Relaxed structures from a DFT study of interstitial N at the coincidence interface of B20 CoSi(001) with Ru(0001)

They can include metastable forms and reference structures, such as a clean host or a free molecule. Learned potentials proposed many of the starting structures, and made any amorphous part.

A periodic cell (Co60NRu60Si60), relaxed in r2SCAN with the first 35 atoms held:
181
Lattice="8.7644 4.3822 0 -4.3822 8.7644 0 -0.4454 -0.5317 22.0139" pbc="T T T"
Ru 6.152 5.039 18.235
Ru -1.704 7.624 18.247
Ru 2.967 8.652 18.239
Ru 4.85 10.353 18.237
Ru 2.068 1.656 18.336
Ru 1.381 4.234 18.259
Ru 0.808 6.862 18.334
Ru 5.459 7.745 18.303
Ru 2.334 11.246 18.254
Ru 4.05 3.344 18.369
Ru -1.215 5.095 18.37
Ru 0.221 9.456 18.442
Ru -0.606 2.473 18.492
Ru -0.081 -0.174 18.567
Ru 3.491 5.972 18.563
Si 1.518 5.778 20.31
Si -2.846 5.906 20.283
Si 5.727 5.969 20.322
Co 2.265 7.986 20.345
Si 1.44 10.272 20.301
Co 2.367 3.61 20.377
Co -2.054 3.701 20.404
Co 6.685 3.731 20.366
Co -2.191 8.228 20.38
Si 1.256 1.531 20.461
Si 0.102 3.701 20.8
Si 4.454 8.05 20.829
Si 0.047 8.065 20.764
Si 4.497 3.641 21.019
Co -0.761 5.935 21.112
Si -4.341 8.024 21.062
Co 3.595 10.253 21.07
Co -0.853 1.538 21.203
Co 3.602 5.895 21.247
Co -0.76 10.262 21.161
Co 1.815 5.431 0.415
Co -2.578 5.489 0.395
Co 6.191 5.48 0.447
Co 1.818 9.827 0.391
Co 1.795 1.101 0.493
Si 2.705 3.301 0.506
Si -1.684 7.718 0.455
Si 2.675 7.684 0.489
Si 7.057 7.73 0.498
Si 2.701 12.075 0.465
Si -0.323 5.504 1.228
Si 4.059 9.878 1.228
Si -0.345 1.135 1.287
Co 4.954 3.247 1.339
Si 4.067 5.497 1.303
Co -3.838 7.639 1.326
Co 0.554 7.636 1.335
Si -0.31 9.868 1.253
Co 0.559 3.269 1.365
Co 4.944 7.653 1.363
Co -1.64 4.2 2.612
Co 2.746 4.182 2.624
Co 7.123 4.176 2.608
Si -2.511 6.329 2.64
Co -1.636 8.562 2.61
Co 2.741 8.568 2.6
Si 1.874 10.697 2.647
Si 1.871 1.947 2.681
Si 1.864 6.316 2.655
Si 6.25 6.328 2.672
Co -0.376 1.989 3.531
Co 4.017 1.986 3.525
Si 0.498 4.133 3.478
Si 4.889 4.121 3.479
Co -0.373 6.366 3.515
Co 4.008 6.363 3.528
Si -3.879 8.513 3.464
Si 0.502 8.509 3.464
Si 4.877 8.517 3.472
Co 4.01 10.754 3.51
Co 1.823 1.065 4.798
Si -1.69 3.305 4.844
Co -2.561 5.45 4.785
Co 1.824 5.444 4.8
Co 6.205 5.445 4.798
Si -1.684 7.689 4.835
Si 2.693 7.681 4.835
Co 1.823 9.828 4.788
Si 2.694 12.068 4.848
Si 2.699 3.302 4.86
Si 4.065 9.877 5.646
Si -0.314 1.114 5.662
Co 0.56 3.249 5.717
Co 4.938 3.25 5.725
Si -0.317 5.493 5.651
Si 4.065 5.484 5.665
Co -3.829 7.638 5.696
Co 0.564 7.624 5.696
Co 4.941 7.619 5.705
Si -0.311 9.874 5.659
Co 2.771 8.543 6.949
Co -1.625 4.166 6.968
Co 2.765 4.168 6.999
Co 7.143 4.18 6.982
Si -2.503 6.333 7.018
Co -1.617 8.56 6.959
Si 1.87 10.687 7.038
Si 1.894 1.934 7.067
Si 1.883 6.311 7.073
Si 6.268 6.302 7.06
Si 0.524 4.143 7.83
Si -3.838 8.519 7.818
Si 0.515 8.47 7.821
Si 4.884 8.489 7.821
Co 4.013 1.946 7.914
Co -0.335 1.968 7.898
Si 4.893 4.103 7.88
Co 4.03 6.339 7.895
Co -0.382 6.359 7.861
Co 3.992 10.744 7.876
Co -2.55 5.417 9.083
Co 1.87 9.714 9.104
Co 1.916 1.004 9.218
Co 1.867 5.396 9.2
Co 6.258 5.395 9.217
Si -1.673 3.255 9.262
Si 2.783 12.077 9.31
Si 2.686 3.239 9.445
Si 2.789 7.658 9.367
Si -1.599 7.622 9.519
Si -0.487 5.405 9.947
Co 0.643 7.498 9.946
Co -3.757 7.602 9.897
Si -0.197 1.037 10.039
Co 4.878 3.16 9.977
Co 0.481 3.331 9.987
Si 4.091 5.465 10.026
Co 5 7.612 9.991
Si -0.245 9.651 10.019
Si 4.124 9.813 9.995
N 2.175 11.43 10.954
Ru -1.712 3.617 11.792
Ru 2.993 4.412 11.82
Ru -2.328 6.277 11.845
Ru 2.377 7.133 11.93
Ru 1.795 9.703 11.875
Ru 3.477 1.878 12.042
Ru 0.458 5.355 12.02
Ru -2.905 8.866 11.973
Ru 3.898 11.531 12.032
Ru 7.575 5.409 12.126
Ru 5.092 6.247 12.1
Ru -0.264 8.013 12.088
Ru 4.454 8.835 12.105
Ru 0.951 2.666 12.155
Ru 5.545 3.735 12.223
Ru -1.212 5.073 14.044
Ru -0.026 -0.155 14.125
Ru -0.633 2.489 14.131
Ru 3.446 5.956 14.11
Ru 0.853 6.846 14.115
Ru -1.823 7.698 14.092
Ru 2.853 8.579 14.061
Ru 0.255 9.501 14.085
Ru 4.931 10.378 14.098
Ru 2.028 1.552 14.22
Ru 4.005 3.344 14.168
Ru 1.461 4.197 14.151
Ru 5.568 7.711 14.176
Ru 2.303 11.198 14.174
Ru 6.107 5.12 14.274
Ru 5.586 3.584 16.232
Ru 0.321 5.383 16.199
Ru -2.261 6.211 16.19
Ru -0.227 8.01 16.179
Ru 4.446 8.875 16.175
Ru 1.799 9.71 16.221
Ru 3.859 11.552 16.205
Ru -1.02 1.004 16.299
Ru 3.603 1.85 16.268
Ru 0.908 2.731 16.269
Ru -1.676 3.614 16.266
Ru 2.999 4.516 16.276
Ru 4.975 6.263 16.26
Ru 2.405 7.108 16.255
Ru -2.855 8.829 16.274

A periodic cell (Co60NRu60Si60), relaxed in r2SCAN with the first 35 atoms held:
181
Lattice="8.7644 4.3822 0 -4.3822 8.7644 0 -0.4454 -0.5317 22.0139" pbc="T T T"
Ru 6.152 5.039 18.235
Ru -1.704 7.624 18.247
Ru 2.967 8.652 18.239
Ru 4.85 10.353 18.237
Ru 2.068 1.656 18.336
Ru 1.381 4.234 18.259
Ru 0.808 6.862 18.334
Ru 5.459 7.745 18.303
Ru 2.334 11.246 18.254
Ru 4.05 3.344 18.369
Ru -1.215 5.095 18.37
Ru 0.221 9.456 18.442
Ru -0.606 2.473 18.492
Ru -0.081 -0.174 18.567
Ru 3.491 5.972 18.563
Si 1.518 5.778 20.31
Si -2.846 5.906 20.283
Si 5.727 5.969 20.322
Co 2.265 7.986 20.345
Si 1.44 10.272 20.301
Co 2.367 3.61 20.377
Co -2.054 3.701 20.404
Co 6.685 3.731 20.366
Co -2.191 8.228 20.38
Si 1.256 1.531 20.461
Si 0.102 3.701 20.8
Si 4.454 8.05 20.829
Si 0.047 8.065 20.764
Si 4.497 3.641 21.019
Co -0.761 5.935 21.112
Si -4.341 8.024 21.062
Co 3.595 10.253 21.07
Co -0.853 1.538 21.203
Co 3.602 5.895 21.247
Co -0.76 10.262 21.161
Co 1.804 5.446 0.414
Co -2.588 5.503 0.395
Co 6.181 5.494 0.447
Co 1.808 9.841 0.391
Co 1.784 1.115 0.493
Si 2.697 3.316 0.504
Si -1.693 7.731 0.454
Si 2.667 7.697 0.485
Si 7.048 7.743 0.496
Si 2.692 12.089 0.463
Si -0.335 5.529 1.229
Si 4.048 9.902 1.228
Si -0.356 1.159 1.287
Co 4.94 3.274 1.335
Si 4.056 5.523 1.304
Co -3.852 7.665 1.324
Co 0.539 7.664 1.33
Si -0.321 9.892 1.254
Co 0.544 3.297 1.359
Co 4.929 7.681 1.358
Co -1.665 4.237 2.606
Co 2.722 4.219 2.616
Co 7.101 4.212 2.602
Si -2.532 6.364 2.638
Co -1.659 8.597 2.604
Co 2.719 8.603 2.594
Si 1.855 10.731 2.645
Si 1.85 1.983 2.674
Si 1.844 6.354 2.651
Si 6.229 6.365 2.667
Co -0.403 2.038 3.524
Co 3.993 2.031 3.516
Si 0.472 4.182 3.469
Si 4.866 4.168 3.471
Co -0.399 6.415 3.509
Co 3.982 6.413 3.525
Si -3.903 8.556 3.459
Si 0.481 8.556 3.458
Si 4.853 8.564 3.469
Co 3.986 10.799 3.507
Co 1.791 1.118 4.79
Si -1.727 3.361 4.842
Si 2.67 3.362 4.844
Co -2.598 5.509 4.788
Co 1.792 5.503 4.795
Co 6.167 5.504 4.793
Si -1.716 7.744 4.835
Si 2.667 7.742 4.835
Co 1.796 9.886 4.788
Si 2.664 12.126 4.84
Si -0.352 1.179 5.649
Si -0.357 5.56 5.644
Co 0.522 3.324 5.7
Co 4.902 3.319 5.71
Si 4.035 5.552 5.664
Co -3.864 7.707 5.698
Co 0.528 7.696 5.687
Co 4.9 7.692 5.711
Si -0.339 9.939 5.651
Si 4.032 9.95 5.656
Si 1.842 2.009 7.022
Co -1.685 4.244 6.962
Co 2.718 4.246 6.98
Co 7.101 4.259 6.954
Si -2.559 6.402 7.029
Co -1.667 8.642 6.964
Co 2.728 8.631 6.961
Si 1.859 10.794 7.037
Si 1.843 6.395 7.054
Si 6.205 6.363 7.071
Si 0.463 4.235 7.809
Co -0.418 6.442 7.843
Si -3.92 8.582 7.83
Si 0.495 8.572 7.798
Si 4.834 8.579 7.838
Co 3.971 2.022 7.892
Co -0.407 2.058 7.866
Si 4.87 4.168 7.875
Co 3.982 6.421 7.891
Co 3.955 10.843 7.894
Co -2.619 5.509 9.111
Co 1.871 9.873 9.118
Co 1.836 1.139 9.193
Co 1.796 5.52 9.181
Si -1.737 3.351 9.253
Si 2.637 3.421 9.257
Co 6.17 5.429 9.254
Si -1.65 7.727 9.356
Si 2.739 7.767 9.356
Si 2.654 12.056 9.794
Si -0.356 1.13 9.918
Co 0.422 3.427 9.949
Co 0.588 7.64 9.919
Co -3.79 7.703 9.925
Co 4.767 3.22 10.001
Si -0.537 5.538 9.977
Si 3.997 5.572 10.032
Co 4.941 7.69 10.004
Si -0.204 9.757 9.979
Si 4.03 9.927 10.061
N 2.029 1.476 11.035
Ru -1.641 3.562 11.801
Ru 3.019 4.427 11.822
Ru -2.299 6.245 11.856
Ru 2.399 7.093 11.886
Ru 1.818 9.692 11.881
Ru 0.479 5.284 12.029
Ru 3.629 1.85 12.083
Ru 0.937 2.693 12.134
Ru 5.676 3.622 12.139
Ru 7.593 5.335 12.078
Ru 5.114 6.216 12.085
Ru -0.227 7.955 12.109
Ru -2.903 8.724 12.074
Ru 4.477 8.814 12.127
Ru 3.838 11.482 12.051
Ru -0.024 -0.163 14.144
Ru -0.636 2.442 14.123
Ru 4.057 3.352 14.144
Ru -1.202 5.035 14.055
Ru 3.464 5.934 14.097
Ru 0.87 6.812 14.115
Ru -1.787 7.667 14.121
Ru 2.87 8.543 14.062
Ru 0.275 9.454 14.107
Ru 4.96 10.347 14.118
Ru 2.303 11.162 14.129
Ru 1.49 4.171 14.169
Ru 5.575 7.678 14.167
Ru 2.051 1.54 14.255
Ru 6.121 5.076 14.252
Ru 5.603 3.565 16.221
Ru 0.329 5.369 16.199
Ru -2.25 6.189 16.203
Ru -0.208 7.995 16.209
Ru 4.452 8.855 16.168
Ru 1.81 9.7 16.211
Ru 3.855 11.529 16.191
Ru 3.626 1.849 16.261
Ru 0.906 2.72 16.276
Ru -1.668 3.593 16.261
Ru 3.01 4.502 16.293
Ru 7.74 5.372 16.302
Ru 4.986 6.242 16.256
Ru 2.416 7.092 16.256
Ru -2.851 8.814 16.291

A periodic cell (Co60NRu60Si60), relaxed in r2SCAN with the first 35 atoms held:
181
Lattice="8.7644 4.3822 0 -4.3822 8.7644 0 -0.4454 -0.5317 22.0139" pbc="T T T"
Ru 6.152 5.039 18.235
Ru -1.704 7.624 18.247
Ru 2.967 8.652 18.239
Ru 4.85 10.353 18.237
Ru 2.068 1.656 18.336
Ru 1.381 4.234 18.259
Ru 0.808 6.862 18.334
Ru 5.459 7.745 18.303
Ru 2.334 11.246 18.254
Ru 4.05 3.344 18.369
Ru -1.215 5.095 18.37
Ru 0.221 9.456 18.442
Ru -0.606 2.473 18.492
Ru -0.081 -0.174 18.567
Ru 3.491 5.972 18.563
Si 1.518 5.778 20.31
Si -2.846 5.906 20.283
Si 5.727 5.969 20.322
Co 2.265 7.986 20.345
Si 1.44 10.272 20.301
Co 2.367 3.61 20.377
Co -2.054 3.701 20.404
Co 6.685 3.731 20.366
Co -2.191 8.228 20.38
Si 1.256 1.531 20.461
Si 0.102 3.701 20.8
Si 4.454 8.05 20.829
Si 0.047 8.065 20.764
Si 4.497 3.641 21.019
Co -0.761 5.935 21.112
Si -4.341 8.024 21.062
Co 3.595 10.253 21.07
Co -0.853 1.538 21.203
Co 3.602 5.895 21.247
Co -0.76 10.262 21.161
Co 1.796 5.431 0.413
Co -2.597 5.487 0.394
Co 6.174 5.481 0.447
Co 1.798 9.825 0.39
Co 1.775 1.101 0.492
Si 2.686 3.299 0.503
Si -1.703 7.714 0.452
Si 2.653 7.68 0.483
Si 7.037 7.727 0.494
Si 2.682 12.072 0.461
Si -0.348 5.501 1.227
Si 4.035 9.874 1.226
Si -0.369 1.133 1.286
Co 4.929 3.248 1.331
Si 4.042 5.495 1.301
Co -3.861 7.637 1.32
Co 0.528 7.634 1.33
Si -0.335 9.864 1.251
Co 0.533 3.27 1.36
Co 4.919 7.652 1.357
Co -1.68 4.2 2.608
Co 2.703 4.182 2.619
Co 7.085 4.176 2.601
Si -2.549 6.325 2.638
Co -1.676 8.56 2.604
Co 2.7 8.566 2.594
Si 1.835 10.693 2.642
Si 1.83 1.945 2.677
Si 1.823 6.315 2.652
Si 6.211 6.326 2.669
Co -0.42 1.989 3.529
Co 3.972 1.983 3.516
Si 0.451 4.131 3.474
Si 4.843 4.119 3.469
Co -0.417 6.363 3.514
Co 3.962 6.363 3.524
Si -3.923 8.509 3.457
Si 0.457 8.505 3.457
Si 4.833 8.515 3.466
Co 3.967 10.751 3.503
Co 1.763 1.063 4.79
Si -1.748 3.304 4.841
Si 2.637 3.298 4.848
Co -2.615 5.449 4.785
Co 1.761 5.443 4.798
Co 6.149 5.442 4.791
Si -1.741 7.683 4.827
Si 2.634 7.679 4.831
Co 1.768 9.826 4.78
Si 2.64 12.065 4.834
Si -0.372 9.87 5.645
Si 4.007 9.874 5.636
Si -0.376 1.107 5.659
Co 0.492 3.243 5.713
Co 4.872 3.248 5.703
Si -0.385 5.49 5.658
Si 3.999 5.479 5.653
Co -3.883 7.638 5.684
Co 0.498 7.622 5.694
Co 4.874 7.628 5.693
Co -1.684 8.563 6.94
Co -1.709 4.163 6.973
Co 2.679 4.159 6.983
Co 7.063 4.174 6.965
Si -2.572 6.332 7.034
Si 6.185 6.3 7.036
Co 2.686 8.551 6.952
Si 1.803 10.691 7.014
Si 1.814 1.924 7.058
Si 1.794 6.305 7.06
Si 0.433 4.125 7.825
Si -3.922 8.508 7.811
Si 0.43 8.468 7.83
Si 4.806 8.501 7.819
Co 3.949 10.735 7.84
Co -0.44 1.949 7.915
Co 3.928 1.935 7.904
Si 4.783 4.077 7.852
Co 3.946 6.345 7.858
Co -0.468 6.36 7.883
Co -2.669 5.428 9.123
Co 1.789 9.786 9.102
Co 1.872 0.963 9.189
Co 6.093 5.311 9.205
Co 1.747 5.39 9.172
Si -1.784 3.263 9.265
Si 2.682 7.691 9.279
Si 2.656 11.99 9.26
Si 2.613 3.225 9.481
Si -1.687 7.612 9.625
Co -3.897 7.618 9.911
Si -0.197 1.05 10.024
Co 4.826 3.11 9.982
Co 0.4 3.305 9.968
Si -0.578 5.388 9.968
Si 3.9 5.545 9.972
Co 0.585 7.492 9.956
Co 4.853 7.646 9.991
Si -0.28 9.659 10.034
Si 3.922 9.878 10.06
N 6.192 5.105 11.055
Ru -1.671 3.649 11.798
Ru 2.994 4.415 11.772
Ru -2.292 6.279 11.848
Ru 2.459 7.127 11.879
Ru 1.866 9.774 11.899
Ru 0.493 5.365 11.996
Ru -2.869 8.871 11.952
Ru 3.559 1.895 12.07
Ru 5.657 3.583 12.147
Ru 5.039 6.281 12.098
Ru -0.241 8.032 12.099
Ru 4.501 8.857 12.129
Ru 3.888 11.484 12.084
Ru 0.98 2.682 12.154
Ru 7.732 5.391 12.176
Ru -0.609 2.514 14.144
Ru 4.051 3.383 14.141
Ru -1.183 5.086 14.056
Ru 3.46 5.955 14.115
Ru 0.883 6.847 14.101
Ru -1.797 7.707 14.093
Ru 2.879 8.564 14.064
Ru 0.284 9.504 14.103
Ru 4.965 10.376 14.13
Ru 2.343 11.196 14.142
Ru 0.028 -0.17 14.166
Ru 2.05 1.556 14.211
Ru 1.487 4.207 14.152
Ru 5.605 7.707 14.166
Ru 6.129 5.104 14.283
Ru 3.617 1.865 16.243
Ru 5.603 3.572 16.226
Ru 0.336 5.387 16.201
Ru -2.242 6.212 16.199
Ru -0.209 8.009 16.183
Ru 4.457 8.868 16.162
Ru 1.816 9.717 16.213
Ru 3.87 11.553 16.228
Ru -1.011 1.005 16.293
Ru 0.924 2.733 16.269
Ru -1.666 3.614 16.294
Ru 3.014 4.517 16.297
Ru 4.983 6.262 16.266
Ru 2.417 7.108 16.258
Ru -2.831 8.838 16.274

A periodic cell (Co60NRu60Si60), relaxed in r2SCAN with the first 35 atoms held:
181
Lattice="8.7644 4.3822 0 -4.3822 8.7644 0 -0.4454 -0.5317 22.0139" pbc="T T T"
Ru 6.152 5.039 18.235
Ru -1.704 7.624 18.247
Ru 2.967 8.652 18.239
Ru 4.85 10.353 18.237
Ru 2.068 1.656 18.336
Ru 1.381 4.234 18.259
Ru 0.808 6.862 18.334
Ru 5.459 7.745 18.303
Ru 2.334 11.246 18.254
Ru 4.05 3.344 18.369
Ru -1.215 5.095 18.37
Ru 0.221 9.456 18.442
Ru -0.606 2.473 18.492
Ru -0.081 -0.174 18.567
Ru 3.491 5.972 18.563
Si 1.518 5.778 20.31
Si -2.846 5.906 20.283
Si 5.727 5.969 20.322
Co 2.265 7.986 20.345
Si 1.44 10.272 20.301
Co 2.367 3.61 20.377
Co -2.054 3.701 20.404
Co 6.685 3.731 20.366
Co -2.191 8.228 20.38
Si 1.256 1.531 20.461
Si 0.102 3.701 20.8
Si 4.454 8.05 20.829
Si 0.047 8.065 20.764
Si 4.497 3.641 21.019
Co -0.761 5.935 21.112
Si -4.341 8.024 21.062
Co 3.595 10.253 21.07
Co -0.853 1.538 21.203
Co 3.602 5.895 21.247
Co -0.76 10.262 21.161
Co 1.801 5.435 0.414
Co -2.594 5.492 0.395
Co 6.177 5.484 0.447
Co 1.803 9.83 0.391
Co 1.779 1.105 0.493
Si 2.691 3.304 0.504
Si -1.698 7.72 0.452
Si 2.66 7.685 0.485
Si 7.042 7.731 0.495
Si 2.686 12.077 0.462
Si -0.342 5.51 1.227
Si 4.04 9.883 1.227
Si -0.363 1.14 1.286
Co 4.934 3.255 1.334
Si 4.048 5.503 1.302
Co -3.857 7.646 1.321
Co 0.534 7.644 1.331
Si -0.328 9.873 1.252
Co 0.539 3.277 1.36
Co 4.924 7.66 1.359
Co -1.673 4.21 2.607
Co 2.714 4.192 2.62
Co 7.091 4.186 2.602
Si -2.541 6.337 2.635
Co -1.666 8.572 2.604
Co 2.708 8.577 2.596
Si 1.843 10.704 2.645
Si 1.841 1.956 2.677
Si 1.834 6.327 2.653
Si 6.218 6.335 2.668
Co -0.411 2.002 3.526
Co 3.983 1.998 3.519
Si 0.463 4.147 3.471
Si 4.853 4.132 3.474
Co -0.406 6.38 3.509
Co 3.971 6.377 3.527
Si -3.913 8.523 3.455
Si 0.469 8.521 3.46
Si 4.84 8.529 3.467
Co 3.974 10.765 3.505
Co 1.777 1.08 4.79
Si -1.741 3.319 4.831
Co -2.61 5.469 4.781
Co 1.778 5.463 4.798
Co 6.158 5.458 4.795
Si -1.726 7.704 4.826
Si 2.648 7.698 4.836
Co 1.779 9.845 4.79
Si 2.648 12.08 4.841
Si 2.655 3.317 4.852
Si -0.367 5.518 5.643
Si 4.014 9.897 5.646
Si -0.363 1.127 5.651
Co 0.512 3.267 5.702
Co 4.885 3.267 5.718
Si 4.014 5.5 5.662
Co 0.516 7.644 5.698
Co 4.883 7.645 5.702
Co -3.877 7.654 5.678
Si -0.357 9.894 5.653
Co -1.703 4.197 6.938
Co -1.666 8.586 6.942
Co 2.713 4.188 6.987
Co 7.092 4.192 6.972
Si 6.191 6.302 7.035
Si -2.561 6.359 7.016
Co 2.703 8.573 6.962
Si 1.822 10.724 7.039
Si 1.833 1.953 7.062
Si 1.823 6.33 7.08
Si 0.46 4.187 7.786
Si -3.89 8.512 7.792
Si 0.456 8.502 7.828
Si 4.806 8.53 7.824
Co -0.415 1.989 7.876
Co 3.94 1.968 7.924
Si 4.829 4.102 7.888
Co -0.443 6.396 7.859
Co 3.967 6.359 7.892
Co 3.94 10.777 7.873
Si -1.806 3.329 9.132
Co -2.646 5.467 9.093
Co 1.817 9.795 9.122
Co 1.844 0.991 9.195
Co 1.807 5.379 9.21
Co 6.176 5.389 9.193
Si 2.73 7.694 9.339
Si 2.633 3.229 9.534
Si 2.648 12.004 9.486
Si -1.661 7.651 9.589
Si -0.335 0.954 9.886
Co 0.396 3.36 9.893
Si -0.55 5.458 9.944
Co 0.611 7.527 9.945
Co -3.851 7.629 9.911
Co 4.839 3.144 10.021
Si 4.034 5.498 10.017
Co 4.924 7.639 10.001
Si -0.269 9.68 10.024
Si 3.976 9.879 10.053
N -0.473 2.405 11.171
Ru 3.021 4.442 11.834
Ru -2.268 6.255 11.812
Ru -1.775 3.667 11.899
Ru 2.429 7.121 11.91
Ru 1.851 9.737 11.883
Ru 0.478 5.381 11.999
Ru -2.865 8.835 11.994
Ru 3.551 1.863 12.07
Ru 5.664 3.638 12.147
Ru 7.607 5.254 12.135
Ru 5.061 6.224 12.114
Ru -0.256 8.023 12.092
Ru 4.452 8.837 12.122
Ru 3.84 11.494 12.054
Ru 1.133 2.72 12.173
Ru 0.009 -0.169 14.141
Ru 4.057 3.363 14.142
Ru -1.175 5.068 14.051
Ru 3.462 5.963 14.119
Ru 0.865 6.847 14.113
Ru -1.803 7.689 14.103
Ru 2.869 8.563 14.07
Ru 0.277 9.489 14.099
Ru 4.949 10.366 14.114
Ru 2.313 11.188 14.132
Ru 2.062 1.535 14.215
Ru -0.611 2.473 14.165
Ru 1.481 4.213 14.165
Ru 6.127 5.091 14.239
Ru 5.593 7.709 14.158
Ru 3.619 1.858 16.248
Ru 5.604 3.577 16.219
Ru 0.332 5.389 16.22
Ru -2.248 6.2 16.197
Ru -0.216 8.006 16.187
Ru 4.455 8.863 16.164
Ru 1.814 9.714 16.212
Ru 3.863 11.542 16.199
Ru -1.018 0.994 16.281
Ru 0.926 2.728 16.271
Ru -1.67 3.609 16.273
Ru 3.013 4.514 16.277
Ru 4.988 6.254 16.269
Ru 2.412 7.104 16.264
Ru -2.842 8.825 16.294

A periodic cell (Co60NRu60Si60), relaxed in r2SCAN with the first 35 atoms held:
181
Lattice="8.7644 4.3822 0 -4.3822 8.7644 0 -0.4454 -0.5317 22.0139" pbc="T T T"
Ru 6.152 5.039 18.235
Ru -1.704 7.624 18.247
Ru 2.967 8.652 18.239
Ru 4.85 10.353 18.237
Ru 2.068 1.656 18.336
Ru 1.381 4.234 18.259
Ru 0.808 6.862 18.334
Ru 5.459 7.745 18.303
Ru 2.334 11.246 18.254
Ru 4.05 3.344 18.369
Ru -1.215 5.095 18.37
Ru 0.221 9.456 18.442
Ru -0.606 2.473 18.492
Ru -0.081 -0.174 18.567
Ru 3.491 5.972 18.563
Si 1.518 5.778 20.31
Si -2.846 5.906 20.283
Si 5.727 5.969 20.322
Co 2.265 7.986 20.345
Si 1.44 10.272 20.301
Co 2.367 3.61 20.377
Co -2.054 3.701 20.404
Co 6.685 3.731 20.366
Co -2.191 8.228 20.38
Si 1.256 1.531 20.461
Si 0.102 3.701 20.8
Si 4.454 8.05 20.829
Si 0.047 8.065 20.764
Si 4.497 3.641 21.019
Co -0.761 5.935 21.112
Si -4.341 8.024 21.062
Co 3.595 10.253 21.07
Co -0.853 1.538 21.203
Co 3.602 5.895 21.247
Co -0.76 10.262 21.161
Co 1.805 5.433 0.411
Co -2.589 5.49 0.392
Co 6.182 5.482 0.443
Co 1.807 9.828 0.388
Co 1.783 1.102 0.49
Si 2.695 3.301 0.5
Si -1.695 7.717 0.451
Si 2.663 7.684 0.482
Si 7.046 7.73 0.493
Si 2.691 12.075 0.46
Si -0.337 5.506 1.224
Si -0.323 9.868 1.248
Si 4.046 9.879 1.224
Si -0.358 1.135 1.282
Co 4.941 3.25 1.33
Si 4.055 5.499 1.298
Co -3.852 7.64 1.318
Co 0.539 7.639 1.325
Co 0.544 3.273 1.354
Co 4.93 7.657 1.355
Co -1.667 4.204 2.604
Co 2.724 4.186 2.611
Co 7.102 4.179 2.598
Si -2.535 6.33 2.634
Si 1.843 6.322 2.643
Co -1.659 8.563 2.6
Co 2.719 8.571 2.59
Si 1.855 10.698 2.64
Si 1.847 1.948 2.668
Si 6.228 6.332 2.662
Co -0.403 1.993 3.519
Co 3.995 1.985 3.507
Si 0.469 4.138 3.462
Si 4.867 4.125 3.464
Co -0.401 6.371 3.502
Co 3.983 6.372 3.517
Si -3.905 8.512 3.454
Si 0.479 8.512 3.452
Si 4.851 8.522 3.466
Co 3.987 10.756 3.504
Co 1.789 1.064 4.779
Si -1.731 3.308 4.835
Si 2.669 3.303 4.823
Co -2.603 5.457 4.784
Co 1.788 5.453 4.779
Co 6.172 5.452 4.783
Si -1.722 7.687 4.825
Si 2.666 7.695 4.825
Co 1.799 9.834 4.779
Si 2.664 12.072 4.835
Si -0.355 1.113 5.644
Si -0.368 5.501 5.632
Si 4.043 5.494 5.643
Si -0.335 9.873 5.635
Co 0.521 3.251 5.681
Co 4.91 3.254 5.696
Co -3.866 7.643 5.694
Co 0.524 7.635 5.677
Co 4.901 7.632 5.703
Si 4.028 9.89 5.656
Co 2.738 4.172 6.935
Co -1.653 8.56 6.938
Si 1.842 1.912 7.011
Co -1.698 4.172 6.957
Co 7.101 4.19 6.954
Si -2.568 6.338 7.038
Si 1.852 6.333 7.005
Co 2.722 8.564 6.959
Si 1.854 10.718 7.041
Si 6.209 6.289 7.073
Si 0.449 4.157 7.747
Co -0.44 6.372 7.838
Si -3.925 8.513 7.834
Si 0.482 8.471 7.823
Si 4.824 8.503 7.831
Co 4.001 1.919 7.86
Co -0.409 1.96 7.882
Si 4.89 4.095 7.865
Co 3.993 6.34 7.869
Co 3.945 10.774 7.904
Co 1.812 5.424 9.05
Co 1.893 0.987 9.146
Si 2.673 3.271 9.116
Co -2.641 5.415 9.116
Co 1.822 9.783 9.134
Si -1.753 3.232 9.258
Co 6.198 5.341 9.284
Si 2.719 7.668 9.313
Si -1.645 7.633 9.507
Co 0.532 3.309 9.829
Si 2.642 11.991 9.789
Si -0.552 5.419 9.912
Co 0.6 7.475 9.943
Co -3.805 7.626 9.922
Si -0.189 1.091 10.021
Co 4.728 3.154 10.004
Si 4.002 5.457 10.006
Co 4.897 7.613 9.998
Si -0.274 9.669 10.03
Si 3.982 9.855 10.052
N 1.434 4.067 11.169
Ru -1.722 3.6 11.718
Ru -2.274 6.263 11.854
Ru 2.432 7.166 11.915
Ru -2.836 8.848 11.948
Ru 1.849 9.761 11.895
Ru 3.13 4.455 11.998
Ru 3.859 11.507 12.046
Ru 3.573 1.857 12.101
Ru 5.668 3.635 12.137
Ru 0.363 5.428 12.06
Ru 7.565 5.373 12.09
Ru 5.089 6.233 12.094
Ru -0.24 8.033 12.098
Ru 4.484 8.84 12.12
Ru 0.908 2.564 12.179
Ru -0.002 -0.147 14.121
Ru -0.658 2.477 14.134
Ru -1.21 5.058 14.07
Ru 3.464 5.973 14.113
Ru 0.877 6.855 14.126
Ru -1.803 7.693 14.096
Ru 2.879 8.577 14.073
Ru 0.279 9.493 14.115
Ru 4.957 10.37 14.113
Ru 2.32 11.196 14.125
Ru 2.068 1.544 14.213
Ru 4.068 3.349 14.166
Ru 1.467 4.2 14.204
Ru 5.581 7.696 14.179
Ru 6.113 5.092 14.257
Ru 5.608 3.572 16.223
Ru 0.321 5.39 16.215
Ru -2.253 6.206 16.2
Ru -0.217 8.009 16.189
Ru 4.451 8.87 16.166
Ru 1.816 9.716 16.217
Ru 3.865 11.548 16.193
Ru -1.025 0.998 16.279
Ru 3.616 1.858 16.273
Ru 0.91 2.717 16.273
Ru -1.669 3.607 16.29
Ru 3.019 4.513 16.29
Ru 4.985 6.255 16.263
Ru 2.414 7.103 16.282
Ru -2.843 8.832 16.269
